Relaxed structures: Cmcm ScSi(001) on Pm-3n Mo3Ge(100)

5 cells of ScSi(001) on 4 of Mo3Ge(100), with [010] along [010]; the film is strained by −0.2% and −1.0% in the plane and +0.6% along its normal. The learned potential PET-MAD placed the film on the substrate, for up to three pairs of terminations. DFT then relaxed up to 6 Å on each side of the interface, with the rest of the substrate held and the rest of the film rigid, and the same atoms of each slab alone.

The interface (20 Ge, 60 Mo, 35 Sc and 35 Si atoms), relaxed in r2SCAN+rVV10:
150
Lattice="-9.8635 0 0 -4.9318 -9.8635 0 0 0 38.4" pbc="T T F"
Ge -12.329 -7.396 7.471
Ge -7.397 -7.396 7.471
Ge -7.397 -2.465 7.471
Ge -2.465 -2.465 7.471
Mo -11.103 -9.862 7.683
Mo -6.171 -9.862 7.683
Mo -11.103 -4.931 7.683
Mo -8.619 -4.935 7.687
Mo -6.171 -4.931 7.683
Mo -3.687 -4.935 7.687
Mo -8.619 -0.003 7.687
Mo -3.687 -0.003 7.687
Mo -9.861 -7.398 8.477
Mo -4.93 -7.398 8.477
Mo -9.861 -2.466 8.477
Mo -4.93 -2.466 8.477
Mo -12.328 -8.624 9.901
Mo -7.396 -8.624 9.901
Mo -12.329 -6.166 9.902
Mo -7.397 -6.166 9.902
Mo -7.396 -3.692 9.901
Mo -2.465 -3.692 9.901
Mo -7.397 -1.234 9.902
Mo -2.465 -1.234 9.902
Ge -9.862 -4.931 9.961
Ge -4.93 -4.931 9.961
Ge -9.862 0.001 9.961
Ge -4.93 0.001 9.961
Mo -9.864 -7.397 11.035
Mo -4.932 -7.397 11.035
Mo -9.864 -2.466 11.035
Mo -4.932 -2.466 11.035
Ge -12.329 -7.398 12.318
Ge -7.398 -7.398 12.318
Mo -11.097 -4.932 12.318
Mo -8.631 -4.932 12.318
Mo -6.165 -4.932 12.318
Mo -3.699 -4.932 12.318
Ge -7.398 -2.466 12.318
Ge -2.466 -2.466 12.318
Mo -8.631 0 12.318
Mo -6.165 0 12.318
Mo -3.699 0 12.318
Mo -1.233 0 12.318
Mo -9.866 -7.391 13.528
Mo -9.867 -2.461 13.537
Mo -4.927 -2.467 13.534
Mo -4.925 -7.398 13.559
Mo -7.386 -6.164 14.748
Mo -7.385 -1.222 14.748
Ge -9.849 -9.857 14.764
Mo -12.335 -8.61 14.785
Mo -7.392 -8.627 14.754
Mo -12.324 -6.17 14.795
Ge -9.858 -4.921 14.772
Ge -4.928 -4.946 14.764
Mo -7.411 -3.68 14.765
Mo -2.477 -3.697 14.777
Mo -2.462 -1.241 14.78
Ge 0.001 0 14.776
Mo -9.883 -7.378 15.982
Mo -9.862 -2.481 16.017
Mo -4.931 -2.449 15.993
Mo -4.873 -7.428 16.068
Mo -11.099 -9.785 17.137
Mo -6.224 -4.914 17.131
Mo -8.593 -9.788 17.215
Ge -7.361 -7.401 17.176
Mo -8.644 -4.968 17.215
Mo -11.13 -4.935 17.166
Mo -3.718 -4.946 17.189
Mo -8.591 -0.053 17.175
Mo -1.241 -0.026 17.212
Ge -7.432 -2.464 17.267
Ge -2.517 -2.475 17.304
Ge -12.39 -7.391 17.465
Mo -9.999 -7.302 18.454
Mo -10.014 -2.724 18.508
Mo -5.082 -1.957 18.46
Mo -4.889 -7.715 18.685
Si -5.256 -5.388 19.319
Si -9.739 -0.413 19.442
Si -9.524 -9.444 19.635
Si -9.578 -5.084 19.618
Sc -12.205 -9.148 19.821
Sc -12.291 -5.348 19.837
Sc -7.442 -7.141 19.882
Sc -7.258 -3.427 19.885
Sc -2.442 -1.313 19.863
Si -4.503 -3.414 20.229
Sc -10.113 -7.224 21.551
Sc -10.053 -3.185 21.565
Si -7.949 -1.276 21.638
Si -7.967 -9.206 21.686
Si -12.93 -7.24 21.68
Si -7.99 -5.239 21.729
Sc -5.201 -1.31 21.744
Sc -5.196 -9.098 21.765
Si -2.868 -3.287 21.829
Sc -5.21 -5.322 21.94
Sc -12.25 -9.195 23.521
Si -9.498 -9.177 23.541
Sc -7.363 -7.223 23.537
Si -9.517 -5.235 23.549
Sc -7.339 -3.257 23.524
Si -9.473 -1.291 23.513
Si -4.549 -7.258 23.605
Sc -12.244 -5.29 23.562
Si -4.513 -3.27 23.595
Sc -2.387 -1.26 23.561
Si -7.877 -9.178 25.412
Sc -5.126 -9.198 25.412
Si -12.809 -7.205 25.412
Sc -10.058 -7.225 25.412
Sc -5.126 -5.252 25.412
Si -7.878 -5.233 25.412
Sc -10.058 -3.28 25.412
Si -2.946 -3.26 25.412
Si -7.877 -1.287 25.412
Sc -5.126 -1.307 25.412
Sc -12.196 -9.185 27.234
Si -9.44 -9.19 27.23
Sc -7.264 -7.212 27.234
Si -4.508 -7.218 27.23
Sc -12.196 -5.24 27.234
Si -9.44 -5.245 27.23
Sc -7.264 -3.267 27.234
Si -4.508 -3.272 27.23
Si -9.44 -1.3 27.23
Sc -2.333 -1.294 27.234
Si -7.874 -9.185 29.076
Sc -5.099 -9.189 29.102
Si -12.805 -7.212 29.076
Sc -10.031 -7.216 29.102
Si -7.874 -5.239 29.076
Sc -5.099 -5.244 29.102
Sc -10.031 -3.271 29.102
Si -2.942 -3.266 29.076
Si -7.874 -1.294 29.076
Sc -5.099 -1.298 29.102
Sc -12.235 -9.186 30.871
Sc -7.303 -7.213 30.871
Sc -12.235 -5.241 30.871
Sc -7.303 -3.268 30.871
Sc -2.371 -1.295 30.871
Si -9.269 -9.187 30.986
Si -4.337 -7.215 30.986
Si -9.269 -5.242 30.986
Si -4.337 -3.269 30.986
Si -9.269 -1.296 30.986

The strained slab of Cmcm ScSi(001) alone (35 Sc and 35 Si atoms), relaxed in r2SCAN+rVV10:
70
Lattice="-9.8635 0 0 -4.9318 -9.8635 0 0 0 25.6" pbc="T T F"
Si -9.307 -9.172 7.16
Si -4.375 -7.199 7.16
Si -9.307 -5.226 7.161
Si -4.375 -3.253 7.16
Si -9.307 -1.281 7.16
Sc -12.27 -9.169 7.292
Sc -7.339 -7.196 7.292
Sc -12.27 -5.223 7.292
Sc -7.339 -3.251 7.292
Sc -2.407 -1.278 7.292
Si -7.936 -9.167 9.079
Sc -5.131 -9.169 9.064
Si -12.868 -7.194 9.079
Sc -10.063 -7.197 9.064
Si -7.936 -5.221 9.079
Sc -5.132 -5.224 9.064
Sc -10.063 -3.251 9.064
Si -3.004 -3.249 9.079
Si -7.936 -1.276 9.079
Sc -5.131 -1.279 9.064
Sc -12.254 -9.168 10.939
Sc -7.322 -7.195 10.939
Sc -12.254 -5.222 10.939
Sc -7.322 -3.249 10.939
Sc -2.391 -1.277 10.939
Si -9.508 -9.173 10.955
Si -4.576 -7.2 10.955
Si -9.508 -5.227 10.955
Si -4.576 -3.255 10.955
Si -9.508 -1.282 10.955
Si -7.911 -9.158 12.802
Sc -5.16 -9.178 12.802
Si -12.843 -7.186 12.802
Sc -10.092 -7.205 12.802
Si -7.911 -5.213 12.802
Sc -5.16 -5.232 12.802
Sc -10.092 -3.26 12.802
Si -2.98 -3.24 12.802
Si -7.911 -1.268 12.802
Sc -5.16 -1.287 12.802
Sc -12.23 -9.165 14.624
Si -9.474 -9.171 14.62
Sc -7.298 -7.193 14.624
Si -4.542 -7.198 14.62
Sc -12.23 -5.22 14.624
Si -9.474 -5.225 14.62
Si -4.542 -3.252 14.62
Sc -7.298 -3.247 14.624
Si -9.474 -1.28 14.62
Sc -2.366 -1.274 14.624
Si -7.907 -9.165 16.466
Sc -5.133 -9.169 16.492
Si -12.839 -7.192 16.466
Sc -10.065 -7.196 16.492
Si -7.907 -5.219 16.466
Sc -5.133 -5.224 16.492
Sc -10.065 -3.251 16.492
Si -2.976 -3.247 16.466
Si -7.907 -1.274 16.466
Sc -5.133 -1.278 16.492
Sc -12.269 -9.166 18.261
Sc -7.337 -7.194 18.261
Sc -12.269 -5.221 18.261
Sc -7.337 -3.248 18.261
Sc -2.405 -1.276 18.261
Si -9.303 -9.168 18.376
Si -4.371 -7.195 18.376
Si -9.303 -5.222 18.376
Si -4.371 -3.249 18.376
Si -9.303 -1.277 18.376

The interface (20 Ge, 60 Mo, 35 Sc and 35 Si atoms), relaxed in r2SCAN+rVV10:
150
Lattice="-9.8635 0 0 -4.9318 -9.8635 0 0 0 38.4" pbc="T T F"
Mo -9.86 -7.398 7.173
Mo -4.928 -7.398 7.173
Mo -9.86 -2.466 7.173
Mo -4.928 -2.466 7.173
Ge -9.867 -9.861 7.887
Ge -4.936 -9.861 7.887
Ge -9.867 -4.93 7.887
Ge -4.936 -4.93 7.887
Mo -12.33 -8.639 8.361
Mo -7.398 -8.639 8.361
Mo -12.331 -6.156 8.357
Mo -7.4 -6.156 8.357
Mo -7.398 -3.707 8.361
Mo -2.466 -3.707 8.361
Mo -7.4 -1.224 8.357
Mo -2.468 -1.224 8.357
Mo -9.862 -7.397 9.482
Mo -4.93 -7.397 9.482
Mo -9.862 -2.465 9.482
Mo -4.93 -2.465 9.482
Ge -12.326 -7.396 10.746
Ge -7.394 -7.396 10.746
Mo -11.072 -4.932 10.672
Mo -8.655 -4.931 10.674
Mo -6.14 -4.932 10.672
Mo -3.723 -4.931 10.674
Ge -7.394 -2.464 10.746
Ge -2.463 -2.464 10.746
Mo -8.655 0.001 10.674
Mo -6.14 0 10.672
Mo -3.723 0.001 10.674
Mo -1.208 0 10.672
Mo -9.861 -7.399 11.958
Mo -4.929 -7.399 11.958
Mo -9.861 -2.467 11.958
Mo -4.929 -2.467 11.958
Mo -12.329 -8.631 13.164
Mo -7.398 -8.631 13.164
Mo -12.329 -6.165 13.164
Mo -7.398 -6.165 13.164
Ge -9.864 -4.932 13.164
Ge -4.932 -4.932 13.164
Mo -7.398 -3.699 13.164
Mo -2.466 -3.699 13.164
Mo -7.398 -1.233 13.164
Mo -2.466 -1.233 13.164
Ge -4.932 0 13.164
Ge 0 0 13.164
Mo -9.844 -7.406 14.459
Mo -4.949 -7.388 14.475
Mo -9.885 -2.474 14.479
Mo -4.914 -2.459 14.456
Mo -1.25 0.001 15.531
Mo -8.626 -9.862 15.598
Ge -12.332 -7.418 15.557
Mo -11.111 -4.943 15.59
Mo -8.617 -4.948 15.584
Mo -6.179 -4.918 15.593
Mo -3.685 -4.919 15.585
Ge -7.402 -2.451 15.557
Mo -8.603 -0.003 15.555
Mo -6.159 -0.002 15.642
Ge -7.385 -7.372 15.659
Ge -2.457 -2.49 15.66
Mo -9.849 -7.456 16.979
Mo -4.926 -7.356 17.038
Mo -9.861 -2.513 17.045
Mo -4.92 -2.409 16.976
Ge -0.006 -0.003 17.784
Mo -12.324 -6.223 17.916
Ge -9.853 -5.035 17.914
Ge -4.919 -4.829 17.918
Mo -7.396 -3.641 17.924
Mo -12.389 -8.616 18.009
Mo -7.314 -8.632 17.985
Mo -7.452 -1.247 17.998
Mo -2.385 -1.238 17.996
Ge -4.876 -0.003 18.064
Mo -7.414 -6.114 18.249
Mo -2.474 -3.758 18.242
Sc -9.973 -7.698 19.91
Sc -5.039 -2.196 19.899
Sc -4.931 -6.094 20.226
Sc -9.866 -3.808 20.239
Si -7.211 -0.015 20.202
Si -7.197 -7.819 20.295
Si -12.087 -5.733 20.278
Si -7.153 -4.174 20.273
Si -2.262 -2.082 20.295
Sc -0.156 -0.021 20.33
Si -5.568 -0.015 21.923
Sc -12.681 -7.898 22.002
Si -10.499 -5.899 22.013
Si -5.563 -4.001 22.009
Sc -7.744 -2.006 21.993
Sc -2.86 -0.02 22.023
Si -5.578 -7.904 22.084
Sc -7.772 -5.949 22.123
Sc -2.839 -3.949 22.131
Si -10.508 -1.993 22.091
Sc -9.927 -7.922 23.855
Si -7.166 -7.926 23.928
Si -12.083 -5.949 23.901
Sc -4.984 -5.936 23.913
Sc -9.915 -3.958 23.915
Si -7.15 -3.958 23.9
Sc -4.993 -1.977 23.851
Si -2.235 -1.977 23.93
Si -7.135 -0.024 23.856
Sc -0.05 -0.015 23.894
Sc -12.671 -7.917 25.741
Si -5.559 -7.897 25.742
Si -10.491 -5.925 25.742
Sc -7.739 -5.944 25.741
Si -5.559 -3.952 25.742
Sc -2.808 -3.971 25.741
Si -10.491 -1.979 25.742
Sc -7.739 -1.999 25.741
Si -5.559 -0.007 25.742
Sc -2.808 -0.026 25.741
Sc -9.878 -7.904 27.564
Si -7.121 -7.91 27.56
Si -12.053 -5.937 27.56
Sc -4.946 -5.932 27.564
Sc -9.878 -3.959 27.564
Si -7.121 -3.964 27.56
Sc -4.946 -1.986 27.564
Si -2.19 -1.991 27.56
Si -7.121 -0.019 27.56
Sc -0.014 -0.013 27.564
Sc -12.644 -7.908 29.432
Si -5.555 -7.904 29.406
Si -10.487 -5.931 29.406
Sc -7.712 -5.936 29.432
Si -5.555 -3.958 29.406
Sc -2.78 -3.963 29.432
Si -10.487 -1.986 29.406
Sc -7.712 -1.99 29.432
Si -5.555 -0.013 29.406
Sc -2.78 -0.017 29.432
Sc -9.916 -7.905 31.2
Sc -4.984 -5.933 31.2
Sc -9.916 -3.96 31.2
Sc -4.984 -1.987 31.2
Sc -0.053 -0.015 31.2
Si -6.95 -7.907 31.316
Si -11.882 -5.934 31.316
Si -6.95 -3.961 31.316
Si -2.018 -1.988 31.316
Si -6.95 -0.016 31.316
